Relaxed structures from a DFT study of these cases:
- Sn on Zn's site with added H near the interface of amorphous Al2O3 on amorphous InGaZn4O7
- Sn on Zn's site near the interface of amorphous Al2O3 on amorphous InGaZn4O7

They can include metastable forms and reference structures, such as a clean host or a free molecule. Learned potentials proposed many of the starting structures, and made any amorphous part.

A periodic cell (Al52Ga11HIn11O155SnZn43, charge +3), relaxed in r2SCAN:
274
Lattice="11 0 0 0 11 0 0 0 25.5228" pbc="T T T"
O 2.164 0.287 0.018
Al 3.599 1.32 0.03
Zn 0.546 1.332 0.089
Zn 3.573 4.312 0.084
Zn 2.449 6.774 0.086
O 5.521 3.881 0.158
O 8.53 7.731 0.221
Zn 5.039 8.656 0.329
Al 10.65 4.597 0.354
Zn 10.509 7.9 0.445
Ga 6.636 0.498 0.478
In 7.503 5.813 0.623
O 6.963 9.724 0.568
O 3.158 8.742 0.771
Zn 8.627 2.303 1.369
O 2.949 5.565 1.442
O 5.958 7.202 1.384
O 3.948 1.85 1.698
O 10.434 1.565 1.767
O 7.772 3.975 2.039
O 6.87 1.348 2.1
In 7.622 8.459 2.114
In 5.734 3.179 2.217
O 10.781 4.469 2.164
Zn 4.436 6.494 2.317
O 0.702 7.619 2.331
Zn 1.286 5.748 2.516
Zn 2.311 8.774 2.572
Zn 10.654 10.843 2.566
O 8.522 6.612 2.724
O 9.433 9.406 2.862
O 1.654 10.619 2.94
Ga 3.042 0.909 3.006
Zn 0.325 2.744 3.13
O 4.938 4.886 3.262
Zn 10.146 7.594 3.474
In 8.924 4.75 3.636
O 3.749 7.816 3.616
O 6.862 9.586 3.695
Zn 6.27 0.627 3.815
O 2.136 2.343 3.837
O 4.359 10.951 3.874
O 5.444 2.521 4.336
O 1.932 5.343 4.388
Zn 5.164 8.942 4.377
In 3.495 3.797 4.516
Ga 8.633 10.067 4.524
O 10.282 0.197 4.676
O 10.185 3.297 4.734
Zn 5.798 5.779 4.774
Zn 1.025 10.442 4.847
O 10.003 6.247 5.041
Zn 2.706 7.022 5.061
O 7.711 0.527 5.24
O 7.578 4.959 5.338
O 1.395 8.57 5.37
O 9.087 8.582 5.535
O 6.436 7.407 5.551
In 0.396 4.76 5.745
Zn 4.309 0.42 5.754
Zn 9.464 1.637 5.819
Ga 8.196 6.848 5.87
O 4.628 4.719 5.991
O 2.349 0.134 6.172
In 6.37 3.236 6.156
O 4.543 9.463 6.21
O 1.819 3.53 6.706
In 10.737 7.934 6.653
Zn 1.522 1.64 6.92
O 5.346 1.418 6.953
O 3.175 7.259 6.966
Sn 2.68 9.24 7.026
Zn 7.063 0.359 7.113
O 8.06 2.241 7.211
Zn 5.816 8.356 7.224
O 0.461 6.079 7.449
O 10.73 1.407 7.57
O 8.777 7.047 7.709
Zn 4.574 5.405 7.797
O 0.823 9.221 7.906
O 6.953 9.722 8.08
O 5.835 3.848 8.224
Zn 2.083 6.61 8.424
Zn 4.599 2.247 8.543
O 5.704 6.827 8.483
Zn 9.873 2.78 8.642
Ga 1.967 3.739 8.564
H 3.183 0.074 8.695
O 3.49 10.151 8.742
Zn 0.16 10.862 8.734
O 2.703 2.053 8.913
Zn 7.31 5.791 8.889
Zn 7.23 2.741 8.962
Zn 10.145 5.718 8.953
O 3.122 5.034 9.123
O 8.634 4.451 9.228
In 8.33 8.685 9.224
O 0.355 3.95 9.418
O 9.589 10.244 9.731
O 5.797 1.508 9.974
O 2.446 7.574 9.992
O 8.718 2.119 10.168
O 10.441 7.125 10.249
O 1.24 0.019 10.385
O 7.55 7.184 10.415
Zn 5.532 7.345 10.371
Zn 5.531 10.62 10.624
In 2.781 9.517 10.746
Ga 8.619 0.431 10.868
In 2.277 1.717 11.105
Ga 1.04 7.225 11.127
Ga 8.467 3.715 11.228
Zn 3.468 5.195 11.19
O 4.763 8.894 11.197
O 6.651 4.004 11.319
O 7.291 10.272 11.263
Ga 5.469 2.589 11.444
Zn 0.446 4.375 11.411
O 3.758 3.258 11.479
Zn 10.793 10.028 11.52
O 3.764 0.276 11.66
Zn 8.982 6.992 11.75
O 9.646 4.988 11.806
O 4.964 6.201 11.905
O 0.719 2.636 12.146
O 1.7 5.743 12.081
O 1.186 8.804 12.062
O 9.735 0.426 12.305
O 9.441 8.68 12.64
Zn 6.462 5.371 12.798
O 8.454 2.685 12.908
Zn 4.754 7.86 12.998
O 5.71 1.624 13.101
Zn 7.808 9.621 13.064
Ga 10.188 2.016 13.191
Al 4.21 0.526 13.361
O 8.024 6.271 13.583
Zn 9.695 5.331 13.81
Zn 10.992 8.586 13.769
O 3.02 7.55 13.863
O 3.138 1.69 13.955
Zn 4.289 3.283 14.056
Al 2.023 6.081 14.063
O 6.358 8.354 14.075
Ga 7.119 2.456 14.157
Zn 1.546 2.732 14.179
O 2.711 4.43 14.237
O 0.233 6.675 14.24
O 6.166 4.094 14.312
O 4.241 10.005 14.301
O 10.515 3.742 14.385
O 0.212 1.275 14.462
O 7.207 10.672 14.591
O 1.248 9.652 14.818
Al 2.863 8.939 14.94
Al 7.577 7.339 14.971
Al 5.794 9.781 15.261
Al 0.362 0.001 15.577
O 7.806 1.904 15.77
O 9.07 7.829 15.811
O 9.705 10.416 15.942
Al 8.129 0.193 15.983
Al 5.903 4.801 16.049
O 4.335 5.663 16.008
O 1.834 6.017 15.998
O 4.537 3.184 16.093
Al 10.74 3.761 16.121
Al 0.195 6.713 16.081
Al 2.959 4.41 16.16
O 6.791 6.398 16.197
O 1.48 3.24 16.26
O 5.314 0.161 16.541
O 10.106 5.414 16.584
O 3.195 8.439 16.579
O 6.409 8.916 16.685
O 7.392 4.167 16.959
Al 9.726 8.966 16.973
O 0.898 0.514 17.087
Al 4.819 1.777 17.122
O 0.338 8.21 17.06
O 9.832 2.859 17.256
Al 3.496 6.475 17.409
Al 7.942 2.537 17.546
Al 1.592 1.986 17.555
Al 8.555 5.361 17.551
O 7.725 0.05 17.724
Al 6.408 7.465 17.788
Al 1.934 8.669 17.828
O 3.266 1.536 17.947
O 3.064 4.706 17.936
Al 6.077 10.256 17.978
O 6.14 2.365 18.195
O 5.014 6.549 18.422
O 7.774 6.604 18.547
O 2.405 7.196 18.613
O 9.458 9.437 18.666
O 1.069 2.936 18.939
O 2.222 10.038 18.857
O 8.759 1.915 19.122
Al 10.179 3.074 19.126
O 9.156 4.577 19.101
O 5.947 8.823 19.059
O 5.086 0.155 19.314
Al 8.93 0.15 19.251
Al 3.32 0.354 19.271
Al 2.486 4.176 19.492
Al 5.718 3.103 19.727
O 3.915 3.095 20.12
O 6.433 4.698 20.055
O 1.11 5.292 20.061
Al 5.166 5.934 20.074
O 0.706 8.411 20.149
Al 9.979 8.508 20.065
Al 8.159 5.626 20.151
O 10.66 0.256 20.27
Al 1.989 6.959 20.322
Al 1.167 10.144 20.425
O 9.311 6.997 20.466
O 3.545 5.576 20.638
Al 5.007 8.649 20.556
O 7.74 10.794 20.558
O 2.426 0.43 20.809
Al 6.095 0.345 20.855
O 10.511 3.039 20.969
O 3.276 8.337 20.967
O 5.895 2.07 21.154
O 5.818 7.165 21.189
Al 0.539 4.386 21.431
O 5.262 9.994 21.646
Al 10.725 1.43 21.68
O 9.502 9.182 21.658
Al 4.252 2.616 21.853
O 8.343 5.55 22.025
O 2.143 3.787 22.08
O 1.791 6.629 22.139
Al 8.994 7.3 22.188
Al 8.381 10.476 22.233
O 0.93 10.063 22.382
O 9.215 1.117 22.527
Al 3.256 5.343 22.504
Al 2.329 0.313 22.597
Al 2.928 8.087 22.724
O 3.939 1.148 22.798
O 4.678 4.079 22.819
O 6.812 0.319 22.996
O 1.038 1.608 22.981
O 10.763 4.836 22.983
O 7.604 7.927 23.019
Al 5.936 7.229 23.072
O 4.163 6.848 23.178
Al 8.933 4.585 23.335
O 10.378 7.496 23.312
O 7.534 3.384 23.394
Al 10.583 9.312 23.386
Al 5.047 10.564 23.374
Al 7.874 1.663 23.529
O 3.235 9.841 23.503
Al 0.75 6.371 23.648
Al 1.618 3.273 23.781
O 8.937 9.941 23.914
Al 6.019 4.216 23.971
O 2.285 5.124 24.132
O 5.731 8.873 24.077
O 6.484 5.882 24.201
O 1.87 7.886 24.191
Al 7.683 8.87 24.561
O 2.978 2.716 24.776
Al 2.084 9.543 25.021
O 5.028 0.392 25.09
O 0.373 3.19 25.113
O 9.049 4.759 25.125
O 0.259 9.542 25.131
O 8.003 1.477 25.258
O 0.355 6.166 25.482

A periodic cell (Al52Ga11HIn11O155SnZn43, charge +2, net moment 1 μB), relaxed in r2SCAN:
274
Lattice="11 0 0 0 11 0 0 0 25.5228" pbc="T T T"
Al 3.616 1.339 -0.001
Zn 0.555 1.339 0.115
Zn 3.584 4.332 0.067
Zn 2.418 6.818 0.147
O 5.53 3.888 0.154
O 8.545 7.743 0.205
Zn 5.057 8.645 0.344
Al 10.666 4.595 0.351
Zn 10.521 7.899 0.415
Ga 6.641 0.505 0.481
In 7.522 5.808 0.633
O 6.987 9.734 0.576
O 3.175 8.771 0.767
Zn 8.621 2.318 1.373
O 2.98 5.571 1.434
O 5.978 7.201 1.397
O 3.957 1.877 1.662
O 10.424 1.56 1.764
O 7.75 3.978 2.038
O 6.864 1.369 2.095
In 7.656 8.454 2.117
In 5.706 3.185 2.246
O 10.804 4.468 2.154
Zn 4.468 6.471 2.346
O 0.774 7.601 2.264
Zn 1.33 5.711 2.534
O 8.573 6.585 2.649
Zn 2.337 8.803 2.583
Zn 10.644 10.841 2.579
O 9.485 9.349 2.927
O 1.66 10.648 2.9
Ga 3.051 0.936 2.966
Zn 0.323 2.746 3.142
O 4.914 4.858 3.313
Zn 10.22 7.534 3.39
In 8.921 4.748 3.631
O 3.778 7.834 3.598
O 6.909 9.591 3.685
Zn 6.319 0.617 3.799
O 2.143 2.355 3.81
O 4.382 10.954 3.793
Zn 5.183 8.979 4.34
O 5.424 2.479 4.416
O 1.934 5.377 4.412
In 3.46 3.789 4.637
Ga 8.668 10.05 4.568
O 10.292 0.229 4.662
O 10.188 3.331 4.739
Zn 5.808 5.762 4.806
Zn 1.07 10.564 4.826
O 10.015 6.363 5.033
Zn 2.721 7.058 5.047
O 7.725 0.525 5.236
O 7.612 4.979 5.321
O 1.442 8.669 5.307
O 6.468 7.419 5.499
Zn 4.377 0.568 5.639
Zn 9.468 1.659 5.824
In 0.389 4.798 5.776
O 9.033 8.699 5.776
Ga 8.228 6.873 5.894
O 2.417 0.249 6.137
O 4.658 4.719 6.053
In 6.409 3.268 6.209
O 4.615 9.576 6.164
In 10.821 8.013 6.604
O 1.885 3.562 6.682
O 3.233 7.377 6.916
Sn 2.741 9.352 6.945
O 5.361 1.436 7.026
Zn 1.51 1.673 7
Zn 7.083 0.316 7.087
Zn 5.779 8.287 7.146
O 8.054 2.194 7.234
O 0.522 6.171 7.438
O 10.703 1.44 7.577
O 8.724 6.957 7.74
Zn 4.682 5.336 7.889
O 0.932 9.301 7.878
O 6.802 9.731 8.127
O 6.223 4.127 8.193
Zn 2.203 6.666 8.378
O 5.674 6.901 8.502
Zn 4.297 1.305 8.591
Zn 9.775 2.834 8.592
Ga 2.037 3.784 8.551
H 4.658 9.872 8.606
O 3.747 10.217 8.709
Zn 0.131 10.878 8.709
Zn 7.337 5.703 8.823
O 2.576 2.045 8.929
Zn 10.221 5.745 8.945
Zn 7.026 2.572 8.952
O 3.185 5.068 9.142
In 8.266 8.637 9.129
O 8.791 4.452 9.305
O 0.43 3.98 9.41
O 9.556 10.186 9.682
O 5.679 1.454 10.006
O 2.493 7.606 9.981
O 8.596 2.078 10.115
O 10.5 7.125 10.274
O 1.253 10.967 10.34
O 7.57 7.154 10.407
Zn 5.565 7.347 10.385
In 2.805 9.54 10.728
Ga 8.644 0.409 10.84
Zn 5.554 10.646 10.931
In 2.201 1.715 11.064
Ga 8.473 3.719 11.149
Ga 1.104 7.224 11.125
Zn 3.484 5.188 11.207
O 4.766 8.897 11.249
O 6.642 3.978 11.319
Ga 5.415 2.613 11.442
Zn 0.442 4.403 11.37
O 7.33 10.286 11.357
O 3.704 3.248 11.53
Zn 10.783 9.945 11.455
O 3.696 0.295 11.739
Zn 9.017 6.986 11.713
O 9.644 4.974 11.838
O 4.983 6.197 11.918
O 1.727 5.747 12.1
O 1.228 8.802 12.067
O 9.83 0.439 12.214
O 0.73 2.672 12.166
O 9.483 8.669 12.644
Zn 6.5 5.364 12.782
O 8.461 2.657 12.875
Zn 4.766 7.837 13.021
O 5.683 1.626 13.104
Zn 7.866 9.593 13.11
Ga 10.195 2.013 13.164
Al 4.167 0.555 13.432
O 8.033 6.276 13.597
Zn 9.702 5.33 13.804
Zn 0.051 8.59 13.753
O 3.033 7.551 13.886
O 3.156 1.701 14.14
Ga 7.134 2.456 14.132
Zn 4.303 3.299 14.076
Al 2.03 6.085 14.063
O 6.368 8.353 14.098
Zn 1.546 2.748 14.173
O 6.183 4.095 14.312
O 2.724 4.44 14.256
O 0.246 6.681 14.252
O 4.253 10.01 14.327
O 10.519 3.746 14.398
O 0.209 1.278 14.45
O 7.23 10.669 14.602
O 1.273 9.663 14.833
Al 7.585 7.33 14.982
Al 2.883 8.942 14.956
Al 5.812 9.785 15.266
Al 0.379 0.015 15.573
O 7.812 1.915 15.763
O 9.067 7.837 15.83
O 9.723 10.426 15.945
Al 8.15 0.209 15.984
O 4.349 5.685 16.013
O 1.846 6.029 16.013
O 4.58 3.225 16.126
Al 10.746 3.772 16.126
Al 5.906 4.794 16.057
Al 0.205 6.718 16.087
Al 2.967 4.431 16.169
O 6.81 6.393 16.22
O 1.487 3.261 16.272
O 5.334 0.174 16.546
O 10.113 5.424 16.597
O 3.211 8.441 16.596
O 6.409 8.921 16.698
O 7.401 4.168 16.971
Al 9.738 8.976 16.974
O 0.905 0.534 17.086
Al 4.837 1.79 17.121
O 0.347 8.217 17.065
O 9.843 2.862 17.259
Al 3.508 6.494 17.41
Al 7.955 2.542 17.545
Al 8.553 5.377 17.55
Al 1.607 2.002 17.554
O 7.743 0.057 17.724
Al 6.42 7.474 17.798
Al 1.94 8.676 17.835
O 3.282 1.546 17.944
O 3.08 4.721 17.945
Al 6.092 10.266 17.982
O 6.159 2.36 18.205
O 5.022 6.567 18.433
O 7.782 6.614 18.564
O 2.414 7.205 18.619
O 9.472 9.445 18.668
O 1.085 2.944 18.946
O 2.231 10.051 18.854
O 8.771 1.922 19.125
Al 10.188 3.083 19.123
O 9.166 4.587 19.1
O 5.972 8.835 19.07
O 5.096 0.159 19.32
Al 8.944 0.159 19.251
Al 3.333 0.364 19.268
Al 2.503 4.188 19.499
Al 5.735 3.106 19.729
O 3.932 3.099 20.12
O 6.446 4.701 20.057
O 1.121 5.305 20.059
Al 5.18 5.937 20.077
O 0.722 8.424 20.147
Al 9.994 8.515 20.064
Al 8.174 5.634 20.154
O 10.674 0.266 20.268
Al 2.003 6.969 20.324
Al 1.18 10.156 20.425
O 9.335 7.001 20.47
O 3.558 5.581 20.638
Al 5.025 8.651 20.558
O 7.754 10.801 20.557
O 2.442 0.437 20.807
Al 6.108 0.348 20.862
O 10.515 3.05 20.965
O 3.294 8.342 20.966
O 5.91 2.074 21.157
O 5.837 7.167 21.189
Al 0.549 4.393 21.424
Al 10.735 1.442 21.676
O 9.519 9.191 21.655
O 5.281 9.993 21.651
Al 4.266 2.623 21.854
O 8.356 5.559 22.026
O 2.155 3.795 22.064
O 1.807 6.642 22.136
Al 9.012 7.307 22.19
Al 8.396 10.483 22.232
O 0.944 10.072 22.378
O 9.226 1.126 22.524
Al 3.271 5.348 22.505
Al 2.341 0.323 22.596
Al 2.948 8.089 22.728
O 3.954 1.152 22.794
O 4.695 4.088 22.814
O 6.826 0.322 22.99
O 1.052 1.621 22.96
O 10.775 4.841 22.976
O 7.62 7.943 23.011
Al 5.955 7.233 23.073
O 4.184 6.85 23.172
Al 8.945 4.59 23.335
O 10.4 7.504 23.308
O 7.546 3.389 23.389
Al 10.6 9.322 23.382
Al 5.062 10.56 23.376
Al 7.885 1.669 23.529
O 3.252 9.843 23.493
Al 0.776 6.371 23.647
Al 1.627 3.283 23.77
O 8.953 9.95 23.91
Al 6.032 4.223 23.976
O 2.289 5.129 24.118
O 5.747 8.874 24.087
O 6.509 5.889 24.198
O 1.893 7.887 24.197
Al 7.696 8.882 24.561
O 3.001 2.735 24.745
Al 2.103 9.556 25.015
O 5.042 0.396 25.079
O 0.389 3.19 25.105
O 9.064 4.755 25.122
O 0.277 9.549 25.12
O 8.008 1.482 25.256
O 2.178 0.308 25.5
O 0.362 6.163 25.464

A periodic cell (Al52Ga11HIn11O155SnZn43, charge +2, net moment 1 μB), relaxed in r2SCAN:
274
Lattice="11 0 0 0 11 0 0 0 25.5228" pbc="T T T"
O 2.166 0.278 0.016
Al 3.604 1.306 0.035
Zn 0.536 1.307 0.08
Zn 3.572 4.32 0.082
Zn 2.409 6.785 0.102
O 5.507 3.845 0.153
O 8.536 7.72 0.193
Al 10.659 4.581 0.328
Zn 5.057 8.62 0.344
Ga 6.645 0.472 0.469
Zn 10.513 7.897 0.479
In 7.526 5.803 0.638
O 6.961 9.698 0.564
O 3.168 8.745 0.752
Zn 8.633 2.28 1.363
O 2.941 5.576 1.429
O 5.957 7.169 1.419
O 3.966 1.791 1.708
O 10.444 1.547 1.761
O 7.758 3.948 2.019
O 6.881 1.33 2.087
O 10.809 4.434 2.134
In 7.661 8.431 2.109
In 5.715 3.132 2.219
O 0.703 7.594 2.239
Zn 4.414 6.48 2.349
Zn 1.288 5.73 2.529
Zn 2.288 8.769 2.534
Zn 10.709 10.857 2.637
O 8.589 6.588 2.658
O 9.449 9.439 2.784
Ga 3.056 0.872 3.026
O 1.678 10.593 2.999
Zn 0.361 2.706 3.108
O 4.809 4.775 3.225
Zn 10.24 7.661 3.542
In 9.001 4.718 3.557
O 3.731 7.851 3.607
O 6.866 9.592 3.645
Zn 6.327 0.593 3.799
O 2.157 2.317 3.83
O 4.384 10.911 3.889
O 5.486 2.455 4.383
O 1.938 5.336 4.396
Zn 5.176 8.956 4.371
Ga 8.656 10.013 4.484
In 3.44 3.759 4.636
O 10.329 0.1 4.714
O 10.208 3.211 4.694
Zn 5.76 5.6 4.654
O 10.031 6.086 4.995
Zn 2.536 7.146 4.988
Zn 1.08 10.319 4.968
O 1.016 8.385 5.073
O 7.759 0.464 5.246
O 7.566 4.899 5.183
O 8.998 8.364 5.242
O 6.321 7.289 5.322
Zn 4.422 0.502 5.702
In 0.409 4.667 5.734
Ga 8.106 6.733 5.71
Zn 9.554 1.578 5.821
O 4.659 4.645 6.059
O 2.448 0.121 6.205
In 6.449 3.225 6.169
O 4.836 9.533 6.355
In 10.644 7.77 6.52
O 1.88 3.484 6.674
O 3.253 7.412 6.808
Zn 5.293 7.649 6.899
O 5.395 1.439 7.02
Zn 7.172 0.417 7.101
Zn 1.568 1.566 7.089
O 8.117 2.205 7.22
O 0.541 6.033 7.432
Sn 3.053 9.463 7.402
O 8.629 6.873 7.517
O 10.726 1.464 7.58
O 10.369 9.264 7.824
Zn 4.693 5.074 7.986
H 6.264 9.529 8.001
O 6.327 4.107 8.129
Zn 2.236 6.633 8.268
O 7.035 9.962 8.404
Ga 2.009 3.773 8.536
O 5.601 6.763 8.521
Zn 4.348 1.279 8.627
Zn 9.795 2.8 8.646
Zn 7.397 5.753 8.73
Zn 10.902 10.859 8.743
O 2.612 2.061 8.889
Zn 7.096 2.597 8.981
Zn 10.3 5.643 8.985
In 8.764 8.586 9.032
O 4.004 10.334 8.989
O 3.137 5.082 9.132
O 8.799 4.464 9.292
O 0.44 3.93 9.46
O 2.296 7.845 9.717
O 5.753 1.502 9.97
O 9.439 10.329 9.996
O 8.641 2.124 10.19
O 10.43 7.17 10.173
O 1.202 10.99 10.234
O 7.638 7.273 10.253
Zn 5.654 7.364 10.374
Zn 5.681 10.433 10.408
In 2.847 9.626 10.758
In 2.164 1.725 11.013
Ga 1.063 7.324 10.996
Ga 8.534 0.525 11.096
Ga 8.466 3.772 11.167
O 4.781 8.865 11.241
O 6.627 3.986 11.313
Zn 3.502 5.163 11.257
Ga 5.424 2.569 11.441
Zn 0.466 4.426 11.433
O 3.706 3.235 11.465
Zn 10.787 10.099 11.513
O 7.088 10.621 11.644
Zn 8.951 7.034 11.699
O 3.591 0.352 11.774
O 9.655 5.039 11.812
O 4.997 6.211 11.893
O 1.728 5.848 11.982
O 1.199 8.849 12.013
O 0.749 2.689 12.197
O 9.803 0.493 12.414
O 9.424 8.688 12.647
Zn 6.468 5.351 12.796
O 8.45 2.729 12.899
Zn 4.769 7.869 13.003
Zn 7.794 9.599 13.125
O 5.644 1.72 13.153
Ga 10.195 2.106 13.259
Al 4.174 0.566 13.416
O 8.007 6.303 13.572
Zn 0.021 8.617 13.713
Zn 9.684 5.386 13.789
O 3.024 7.58 13.86
Zn 4.328 3.289 14.111
Al 2.028 6.122 14.051
O 6.349 8.356 14.116
O 3.204 1.681 14.25
Ga 7.127 2.49 14.153
Zn 1.615 2.728 14.17
O 2.738 4.47 14.202
O 0.24 6.709 14.217
O 6.194 4.136 14.345
O 4.248 10.017 14.318
O 10.498 3.803 14.384
O 0.223 1.371 14.544
O 7.205 10.675 14.648
O 1.253 9.687 14.797
Al 2.869 8.969 14.936
Al 7.576 7.343 14.981
Al 5.788 9.796 15.286
Al 0.378 0.033 15.58
O 7.817 1.93 15.773
O 9.071 7.845 15.818
Al 8.144 0.22 15.997
O 4.343 5.719 16.008
O 1.824 6.036 15.975
O 9.722 10.446 15.952
Al 10.754 3.79 16.112
Al 5.9 4.817 16.077
Al 0.186 6.74 16.059
O 4.588 3.264 16.153
Al 2.96 4.465 16.156
O 6.824 6.403 16.232
O 1.497 3.285 16.257
O 5.311 0.178 16.565
O 10.109 5.441 16.587
O 3.191 8.455 16.578
O 6.382 8.922 16.713
O 7.394 4.181 16.986
O 0.344 8.231 17.049
Al 9.735 8.989 16.967
O 0.923 0.521 17.099
Al 4.831 1.802 17.119
O 9.852 2.879 17.249
Al 3.516 6.515 17.416
Al 1.608 2.01 17.533
Al 7.957 2.56 17.549
Al 8.553 5.389 17.547
O 7.733 0.049 17.732
Al 6.422 7.484 17.813
Al 1.932 8.687 17.825
O 3.279 1.561 17.945
O 3.068 4.748 17.934
Al 6.078 10.271 17.993
O 6.16 2.358 18.208
O 5.024 6.571 18.439
O 7.782 6.618 18.573
O 2.41 7.218 18.615
O 9.464 9.438 18.666
O 1.087 2.95 18.928
O 2.23 10.047 18.861
O 8.781 1.92 19.11
Al 10.196 3.085 19.111
O 9.165 4.584 19.095
O 5.971 8.839 19.087
Al 8.934 0.155 19.248
O 5.082 0.161 19.33
Al 3.319 0.373 19.265
Al 2.497 4.189 19.481
Al 5.728 3.103 19.73
O 3.923 3.102 20.113
O 6.44 4.698 20.056
O 1.118 5.297 20.057
Al 5.174 5.933 20.082
O 0.712 8.417 20.146
Al 9.984 8.504 20.061
Al 8.171 5.625 20.152
O 10.662 0.257 20.268
Al 1.994 6.965 20.32
Al 1.169 10.15 20.421
O 9.34 6.984 20.471
O 3.551 5.577 20.638
Al 5.013 8.648 20.566
O 7.742 10.81 20.556
O 2.424 0.442 20.806
Al 6.094 0.348 20.867
O 10.523 3.038 20.957
O 3.281 8.335 20.97
O 5.895 2.074 21.161
O 5.82 7.162 21.197
Al 0.549 4.384 21.424
O 9.495 9.181 21.646
Al 10.73 1.431 21.675
O 5.265 9.992 21.654
Al 4.247 2.619 21.849
O 8.336 5.55 22.023
O 2.151 3.776 22.074
O 1.796 6.623 22.134
Al 8.997 7.299 22.183
Al 8.386 10.479 22.227
O 0.929 10.063 22.374
O 9.22 1.121 22.524
Al 3.259 5.337 22.505
Al 2.332 0.311 22.592
Al 2.934 8.079 22.725
O 3.938 1.15 22.795
O 4.68 4.077 22.819
O 6.815 0.317 22.988
O 1.043 1.603 22.974
O 10.759 4.836 22.966
O 7.605 7.92 23.014
Al 5.938 7.218 23.079
O 4.166 6.838 23.178
Al 8.931 4.582 23.329
O 10.383 7.497 23.294
O 7.532 3.38 23.39
Al 10.588 9.309 23.386
Al 5.048 10.553 23.379
Al 7.875 1.661 23.525
O 3.235 9.838 23.494
Al 0.747 6.367 23.637
Al 1.629 3.261 23.78
O 8.937 9.939 23.903
Al 6.017 4.206 23.981
O 2.285 5.109 24.124
O 5.727 8.859 24.078
O 6.484 5.873 24.215
O 1.871 7.881 24.183
Al 7.689 8.861 24.555
O 2.978 2.708 24.793
Al 2.087 9.539 25.011
O 5.035 0.386 25.081
O 0.367 3.168 25.09
O 9.052 4.74 25.115
O 0.264 9.539 25.117
O 8.007 1.459 25.249
O 0.345 6.152 25.449
